Relaxed surfaces of MgZnS2 (Pna21)

Miller indices refer to the conventional cell with roughly a = 6.8 Å, b = 7.8 Å, c = 6.3 Å. A slab's termination, or an adsorbate's site, needn't be the most stable one. Unless it was free, the lattice is the bulk crystal's, which may come from another functional.

A (010) slab (8 Mg, 16 S and 8 Zn atoms), relaxed in r2SCAN:
32
Lattice="6.3616 0 0 0 6.7746 0 0 0 28.1557" pbc="T T F"
S 5.659 6.239 7.061
S 2.337 3.782 7.158
Mg 3.381 5.872 7.581
Zn 0.217 4.293 7.666
Mg 6.325 0.609 9.084
Zn 3.124 2.844 9.108
S 5.492 2.905 9.141
S 2.426 0.594 9.233
S 2.411 3.992 11.065
Mg 6.314 3.979 11.188
Zn 3.157 6.225 11.154
S 5.505 6.285 11.152
S 2.312 0.496 13.055
Zn 6.33 0.535 13.079
Mg 3.135 2.792 13.073
S 5.587 2.762 13.176
S 5.587 6.15 14.98
S 2.312 3.883 15.101
Zn 6.33 3.922 15.077
Mg 3.135 6.179 15.083
Mg 6.314 0.592 16.968
Zn 3.157 2.837 17.001
S 5.505 2.898 17.003
S 2.411 0.604 17.091
S 2.426 3.982 18.923
Zn 3.124 6.231 19.047
S 5.492 6.292 19.015
Mg 6.325 3.996 19.071
Zn 0.217 0.906 20.49
Mg 3.381 2.485 20.575
S 2.337 0.395 20.998
S 5.659 2.852 21.095

A (010) slab (8 Mg, 16 S and 8 Zn atoms), relaxed in r2SCAN:
32
Lattice="6.3616 0 0 0 6.7746 0 0 0 28.1507" pbc="T T F"
S 2.352 0.43 7.071
S 5.671 2.872 7.145
Mg 3.36 2.511 7.547
Zn 0.248 0.894 7.664
Zn 6.323 3.94 9.084
Mg 3.122 6.181 9.116
S 5.596 6.191 9.122
S 2.319 3.885 9.236
S 5.499 2.898 11.052
S 2.412 0.608 11.166
Mg 6.311 0.593 11.159
Zn 3.155 2.842 11.165
S 2.406 4.001 13.051
Mg 6.311 3.974 13.088
Zn 3.143 6.232 13.07
S 5.484 6.268 13.166
S 2.303 0.507 14.985
Zn 6.323 0.543 15.081
Mg 3.131 2.8 15.063
S 5.587 2.773 15.1
Zn 6.335 3.933 16.986
Mg 3.13 6.181 16.992
S 5.593 6.167 16.985
S 2.318 3.877 17.099
S 5.5 2.89 18.914
S 2.415 0.584 19.029
Mg 6.303 0.594 19.035
Zn 3.142 2.834 19.067
Zn 3.429 5.88 20.486
Mg 0.18 4.264 20.604
S 2.49 3.902 21.006
S 5.533 6.345 21.08

A (110) slab (8 Mg, 16 S and 8 Zn atoms), relaxed in r2SCAN with the first 13 atoms held:
32
Lattice="6.3616 0 0 0 10.3632 0 0 0 23.8204" pbc="T T F"
Mg 3.174 2.556 10.146
S 5.628 2.488 10.168
Mg 6.354 8.508 11.038
S 2.447 8.477 11.102
Zn 3.189 6.282 11.465
S 5.53 6.262 11.534
S 2.349 1.739 12.296
Zn 0.008 1.81 12.287
S 5.53 10.041 12.746
Zn 3.189 9.97 12.755
S 2.349 5.518 13.508
Zn 0.008 5.498 13.576
S 5.628 3.303 13.94
S 2.422 7.767 7.093
S 5.58 5.541 7.546
Zn 0.292 7.496 7.677
Zn 3.445 6.017 8.019
S 2.427 1.199 8.3
Mg 3.133 9.326 8.815
S 5.629 9.251 8.807
Zn 0.34 0.906 8.919
Mg 6.342 4.797 9.716
S 2.449 4.876 9.758
Mg 3.168 3.28 14.037
Mg 3.444 7.112 14.909
S 2.44 9.303 14.892
Mg 6.312 9.121 14.959
S 5.718 6.818 15.365
Mg 0.231 2.195 15.871
Zn 3.491 0.63 16.091
S 2.522 2.638 16.272
S 5.583 0.245 16.732

A (100) slab (8 Mg, 16 S and 8 Zn atoms), relaxed in r2SCAN:
32
Lattice="6.3616 0 0 0 7.8423 0 0 0 25.7168" pbc="T T F"
S 5.708 1.019 7.039
S 5.571 4.846 7.124
Mg 3.445 1.003 7.597
Zn 3.478 4.882 7.794
Zn 6.265 2.925 8.195
S 2.312 2.999 8.319
Mg 6.298 6.863 8.25
S 2.417 6.812 8.417
S 5.57 2.888 10.506
Mg 3.12 2.949 10.65
S 5.487 6.916 10.609
Zn 3.15 6.865 10.681
S 2.284 0.924 11.704
Zn 6.294 0.993 11.663
Mg 6.287 4.89 11.708
S 2.383 4.965 11.81
S 5.563 1.044 13.907
Mg 3.106 0.968 14.008
S 5.465 4.845 14.012
Zn 3.113 4.914 14.054
Zn 6.331 2.944 15.036
S 2.306 2.995 15.107
Mg 6.301 6.87 15.067
S 2.389 6.809 15.211
S 5.597 2.89 17.3
S 5.493 6.92 17.398
Mg 3.117 2.942 17.467
Zn 3.084 6.846 17.522
Zn 0.298 0.961 17.922
Mg 0.264 4.924 18.12
S 2.39 0.925 18.592
S 2.527 4.94 18.678

A (210) slab (16 Mg, 32 S and 16 Zn atoms), relaxed in r2SCAN with the first 24 atoms held:
64
Lattice="6.3616 0 0 0 17.0851 0 0 0 26.3374" pbc="T T F"
S 5.628 13.278 11.003
Mg 3.174 13.229 11.055
Zn 0.008 15.481 11.315
S 2.349 15.52 11.255
Zn 3.189 2.909 11.873
S 5.53 2.979 11.886
S 2.349 5.08 12.075
Zn 0.008 5.15 12.088
Zn 3.189 9.663 12.646
S 5.53 9.624 12.705
Mg 6.354 11.915 12.906
S 2.447 11.866 12.958
S 5.628 16.319 13.379
Mg 3.174 16.39 13.379
S 2.447 1.626 13.691
Mg 6.354 1.554 13.691
S 5.628 6.079 14.112
Mg 3.174 6.03 14.165
Zn 0.008 8.282 14.425
S 2.349 8.321 14.365
Zn 3.189 12.794 14.983
S 5.53 12.865 14.995
Zn 0.008 15.036 15.197
S 2.349 14.966 15.185
S 5.718 13.568 7.057
S 2.519 16.122 7.377
Mg 3.445 13.943 7.528
S 5.691 3.32 7.825
Mg 0.256 15.608 7.817
S 2.374 5.713 8.078
Mg 3.39 3.591 8.306
Zn 0.267 5.2 8.611
S 5.58 10.11 8.638
S 2.342 12.299 8.939
Zn 6.289 12.283 8.896
Zn 3.468 10.34 9.223
Zn 3.165 16.84 9.47
S 5.528 16.815 9.594
S 2.451 1.971 9.849
Mg 6.346 2.029 9.759
Mg 3.15 6.506 10.214
S 5.622 6.447 10.276
Mg 6.329 8.805 10.516
S 2.435 8.834 10.588
Zn 3.148 2.403 15.823
S 5.513 2.411 15.808
S 2.446 4.659 16.054
Mg 6.34 4.704 16.067
S 5.612 9.109 16.482
Mg 3.143 9.182 16.546
S 2.433 11.52 16.796
Mg 6.323 11.427 16.854
Zn 0.285 0.899 17.06
S 5.613 15.956 17.242
Mg 3.12 16.007 17.327
S 2.393 1.206 17.623
Zn 3.419 5.978 17.675
Zn 0.237 7.518 17.829
S 5.56 5.574 18.185
S 2.377 7.826 18.398
Zn 3.457 12.767 18.452
Mg 0.242 14.326 18.767
S 5.556 12.226 18.989
S 2.528 14.641 19.239

A (320) slab (24 Mg, 48 S and 24 Zn atoms), relaxed in r2SCAN with the first 48 atoms held:
96
Lattice="6.3616 0 0 0 27.1495 0 0 0 26.2203" pbc="T T F"
Mg 3.174 7.335 11.127
S 5.628 7.263 11.135
Mg 3.174 14.105 11.137
S 5.628 14.148 11.08
Zn 0.008 16.372 11.138
S 2.349 16.404 11.074
S 2.349 23.099 11.127
Zn 0.008 23.17 11.131
S 5.53 0.535 11.233
Zn 3.189 0.567 11.169
S 2.447 2.791 11.227
Mg 6.354 2.834 11.169
Mg 6.354 9.604 11.179
S 2.447 9.675 11.171
Zn 3.189 20.918 11.175
S 5.53 20.99 11.179
S 5.628 24.324 13.036
S 2.349 26.581 13.031
Zn 3.189 3.946 13.132
S 5.53 4.017 13.136
S 2.349 6.126 13.084
Zn 0.008 6.197 13.088
Zn 3.189 10.744 13.126
Mg 6.354 13.011 13.126
S 5.628 17.44 13.092
Mg 3.174 17.511 13.084
Mg 6.354 19.781 13.136
S 2.447 19.852 13.128
Mg 3.174 24.282 13.094
Zn 0.008 26.548 13.094
S 5.53 10.712 13.19
S 2.447 12.968 13.184
Mg 3.174 0.539 15.041
S 5.628 0.467 15.049
S 5.628 7.352 14.993
S 2.349 9.608 14.988
S 2.349 16.303 15.041
Zn 0.008 16.374 15.045
Mg 6.354 2.808 15.093
S 2.447 2.88 15.085
Mg 3.174 7.309 15.051
Zn 0.008 9.576 15.051
Zn 3.189 14.122 15.089
S 5.53 14.194 15.093
Zn 3.189 20.921 15.083
S 5.53 20.889 15.147
S 2.447 23.145 15.141
Mg 6.354 23.188 15.083
S 5.73 13.961 7.14
S 5.706 20.862 7.112
S 2.404 23.298 7.108
S 2.527 16.543 7.157
Mg 3.457 14.396 7.558
Mg 3.416 21.222 7.591
Mg 0.266 16.076 7.657
Zn 0.312 22.798 7.668
S 5.709 3.876 9.082
S 2.398 6.31 9.078
S 5.612 10.704 9.149
S 2.357 12.925 9.147
Zn 6.302 12.894 9.115
Zn 3.172 17.506 9.147
Mg 3.129 24.421 9.13
Mg 6.358 19.795 9.178
S 5.621 24.235 9.163
S 2.539 26.762 9.162
S 5.534 17.496 9.271
S 2.461 19.754 9.27
Mg 3.409 4.221 9.516
Zn 0.292 5.833 9.63
Mg 0.265 26.39 9.551
Zn 3.494 11.018 9.653
Zn 3.523 4.195 16.612
Zn 0.314 19.523 16.551
Zn 3.445 24.652 16.581
Zn 0.268 26.183 16.556
S 5.625 10.633 17.002
S 2.441 13.066 17.04
S 5.628 17.536 16.966
Mg 3.133 17.603 17.036
S 2.428 19.907 17.022
Mg 6.31 6.088 17.077
S 2.446 6.156 17.097
Mg 3.156 10.717 17.051
Mg 6.332 12.983 17.105
S 5.587 24.288 17.104
S 2.408 26.575 17.062
S 5.609 3.793 17.163
Zn 3.47 7.665 18.538
Zn 0.258 9.179 18.489
Zn 3.467 14.508 18.533
Mg 0.255 16.09 18.666
S 2.395 9.561 19.033
S 5.598 7.285 19.068
S 5.565 14.03 19.129
S 2.541 16.462 19.093

A (120) slab (16 Mg, 32 S and 16 Zn atoms), relaxed in r2SCAN:
64
Lattice="6.3616 0 0 0 15.6551 0 0 0 25.7858" pbc="T T F"
S 2.396 13.656 7.023
S 2.507 2.014 7.095
S 2.395 9.681 7.108
S 2.526 5.871 7.165
Mg 0.26 1.948 7.709
Mg 0.244 5.899 7.671
Zn 0.309 9.767 7.788
Zn 0.339 13.642 7.777
Mg 3.109 11.696 8.232
Mg 3.115 15.62 8.221
Zn 3.086 3.917 8.252
Zn 3.087 7.816 8.267
S 5.598 11.715 8.348
S 5.495 7.906 8.389
S 5.593 15.541 8.423
S 5.487 3.923 8.456
S 2.302 3.868 10.52
S 2.384 7.879 10.566
S 2.397 11.741 10.641
S 2.311 15.559 10.592
Zn 6.331 3.88 10.668
Mg 6.296 7.828 10.725
Mg 6.303 11.747 10.721
Zn 6.336 15.619 10.682
Mg 3.115 1.909 11.72
S 5.577 1.923 11.712
Mg 3.105 5.834 11.694
Zn 3.102 9.786 11.715
Zn 3.119 13.691 11.73
S 5.562 5.771 11.818
S 5.469 13.762 11.782
S 5.448 9.787 11.878
S 2.267 9.737 13.908
S 2.288 5.762 14.003
S 2.381 13.753 13.968
S 2.396 1.947 14.074
Mg 6.296 1.961 14.066
Zn 6.3 5.834 14.056
Zn 6.282 9.739 14.071
Mg 6.286 13.69 14.092
Zn 3.155 3.906 15.104
Mg 3.123 7.778 15.065
S 5.578 7.783 15.145
Mg 3.115 11.697 15.061
Zn 3.15 15.645 15.118
S 5.491 3.966 15.194
S 5.565 11.646 15.22
S 5.482 0.002 15.266
S 2.306 15.602 17.33
S 2.412 3.984 17.363
S 2.417 7.81 17.438
S 2.314 11.618 17.396
Zn 6.268 11.709 17.519
Zn 6.267 15.608 17.534
Mg 6.296 3.904 17.564
Mg 6.29 7.829 17.553
Zn 3.52 5.883 18.009
Zn 3.489 9.758 17.998
Mg 3.441 1.922 18.077
Mg 3.424 13.625 18.114
S 5.707 13.653 18.621
S 5.688 1.856 18.691
S 5.576 9.844 18.678
S 5.577 5.869 18.763

A (110) slab (16 Mg, 32 S and 16 Zn atoms), relaxed in r2SCAN:
64
Lattice="6.3616 0 0 0 20.7265 0 0 0 25.0416" pbc="T T F"
S 2.357 18.096 7.062
S 5.517 15.883 7.545
Zn 0.238 17.836 7.699
Zn 3.383 16.364 8.023
S 2.356 1.174 8.227
S 2.311 11.484 8.282
S 5.635 9.117 8.793
Mg 3.089 19.678 8.751
Zn 0.301 0.863 8.929
S 5.58 19.578 8.853
Zn 0.217 11.141 8.976
Mg 3.33 9.53 9.144
S 2.46 4.917 9.591
Mg 6.286 15.097 9.695
S 2.388 15.237 9.771
Mg 3.084 2.61 10.017
Mg 3.096 12.903 10.057
S 5.563 2.456 10.162
Mg 0.209 4.648 10.176
S 5.561 12.81 10.213
Mg 6.286 8.483 11.032
S 2.397 18.859 11.029
S 2.396 8.459 11.112
Mg 6.296 18.83 11.107
Zn 3.107 6.196 11.362
S 5.47 16.572 11.503
Zn 3.12 16.672 11.495
S 5.461 6.244 11.562
S 2.304 1.781 12.239
Zn 6.319 1.793 12.315
S 2.29 12.113 12.263
Zn 6.294 12.153 12.364
Zn 3.139 9.987 12.727
Zn 3.113 20.354 12.677
S 5.484 10 12.803
S 5.47 20.394 12.779
S 2.28 5.536 13.48
Zn 6.301 15.835 13.547
S 2.289 15.935 13.538
Zn 6.288 5.584 13.679
S 5.577 3.322 13.93
Mg 3.115 13.676 13.935
Mg 3.105 3.297 14.01
S 5.578 13.648 14.013
S 2.381 19.697 14.829
Mg 3.389 7.132 14.865
S 2.382 9.324 14.88
Mg 6.265 9.171 15.024
Mg 6.277 19.603 14.984
S 5.569 17.27 15.271
Mg 3.105 17.409 15.346
S 5.641 6.863 15.451
Mg 0.15 2.25 15.897
Zn 3.398 0.639 16.065
Zn 3.481 10.917 16.112
S 2.454 2.663 16.249
S 2.399 12.929 16.188
Mg 6.27 12.829 16.29
S 5.492 0.296 16.759
S 5.537 10.607 16.815
Zn 0.202 16.142 17.019
Zn 3.419 14.67 17.343
S 2.336 16.624 17.497
S 5.538 14.411 17.98

A (210) slab (32 Mg, 64 S and 32 Zn atoms), relaxed in r2SCAN:
128
Lattice="6.3616 0 0 0 34.1702 0 0 0 27.0705" pbc="T T F"
S 5.673 30.651 7.048
S 2.471 33.201 7.397
Mg 3.406 31.026 7.552
S 5.643 3.3 7.801
S 5.68 20.403 7.798
Mg 0.209 32.681 7.835
S 2.324 5.703 8.053
S 2.345 22.816 8.074
Mg 3.349 3.588 8.31
Mg 3.399 20.716 8.298
Zn 0.225 5.173 8.6
Zn 0.244 22.27 8.609
S 5.526 27.187 8.607
S 5.518 10.128 8.659
S 2.342 12.372 8.882
Zn 6.255 29.353 8.869
S 2.301 29.4 8.982
Zn 3.382 10.429 9.259
Zn 3.431 27.443 9.253
Zn 0.205 11.962 9.41
S 5.53 16.724 9.428
Zn 3.119 33.932 9.482
S 5.479 33.878 9.619
Mg 6.302 2.009 9.728
Mg 6.281 19.005 9.684
S 2.405 19.09 9.825
S 2.403 1.972 9.859
Zn 3.434 17.061 10.033
Mg 3.104 6.528 10.174
Mg 3.122 23.627 10.199
S 5.573 6.412 10.27
S 5.59 23.525 10.263
Mg 6.295 8.749 10.486
Mg 6.302 25.882 10.467
S 2.399 8.839 10.609
S 2.399 25.938 10.624
Mg 3.134 13.269 10.981
S 5.6 13.274 11.041
S 5.572 30.336 10.98
Mg 3.114 30.352 11.112
Zn 6.301 15.529 11.222
S 2.301 15.553 11.294
S 2.29 32.631 11.282
Zn 6.302 32.536 11.357
S 5.478 2.978 11.84
S 5.495 20.042 11.819
Zn 3.131 2.907 11.897
Zn 3.149 20.038 11.881
S 2.304 5.096 12.028
Zn 6.318 5.151 12.12
S 2.308 22.204 12.056
Zn 6.317 22.221 12.081
S 5.487 26.699 12.65
S 5.495 9.614 12.66
Zn 3.146 9.663 12.694
Zn 3.147 26.743 12.714
S 2.413 11.888 12.924
Mg 6.294 28.993 12.898
Mg 6.311 11.91 12.958
S 2.392 28.953 12.978
S 5.575 16.307 13.349
Mg 3.123 16.382 13.446
S 5.571 33.392 13.408
Mg 3.109 33.486 13.417
Mg 6.304 1.563 13.624
S 2.394 1.638 13.722
Mg 6.29 18.628 13.653
S 2.39 18.722 13.663
Mg 3.13 6.035 14.112
S 5.594 6.056 14.147
S 5.572 23.162 14.092
Mg 3.113 23.122 14.173
S 2.314 8.331 14.41
Zn 6.327 8.282 14.376
S 2.306 25.416 14.421
Zn 6.328 25.372 14.356
Zn 3.137 12.794 14.951
S 5.484 12.849 15.042
Zn 3.136 29.893 14.99
S 5.489 29.911 15.015
S 2.298 14.967 15.23
Zn 6.312 15.038 15.173
Zn 6.329 32.076 15.189
S 2.314 32.073 15.252
Zn 3.122 19.579 15.714
Zn 3.12 2.416 15.849
S 5.482 2.392 15.776
S 5.47 19.484 15.788
S 2.419 4.671 16.03
Mg 6.295 21.763 15.958
Mg 6.314 4.675 16.09
S 2.391 21.779 16.091
S 5.58 26.176 16.447
S 5.58 9.105 16.462
Mg 3.114 9.196 16.584
Mg 3.122 26.233 16.603
S 2.392 11.533 16.8
S 2.409 28.589 16.807
Mg 6.285 11.416 16.897
Mg 6.303 28.488 16.872
Zn 0.254 0.884 17.037
S 5.584 15.972 17.211
S 5.586 33.025 17.246
Mg 3.121 15.936 17.342
Mg 3.1 33.11 17.387
S 2.298 18.237 17.452
S 2.35 1.221 17.643
Zn 6.3 18.183 17.589
Zn 3.386 5.982 17.661
Zn 0.202 7.516 17.811
Zn 0.251 24.671 17.818
S 5.481 22.714 18.089
S 5.523 5.573 18.188
Zn 3.074 22.762 18.201
S 2.337 7.817 18.411
Zn 3.405 12.772 18.471
S 2.345 24.927 18.464
Zn 3.425 29.845 18.461
Mg 0.168 14.357 18.761
Mg 0.218 31.399 18.772
S 5.505 12.241 19.018
S 5.526 29.299 18.997
Mg 3.39 19.434 19.235
S 2.463 14.644 19.269
S 2.5 31.712 19.272
Mg 0.225 21.089 19.519
S 5.652 18.913 19.674
S 2.492 21.464 20.022
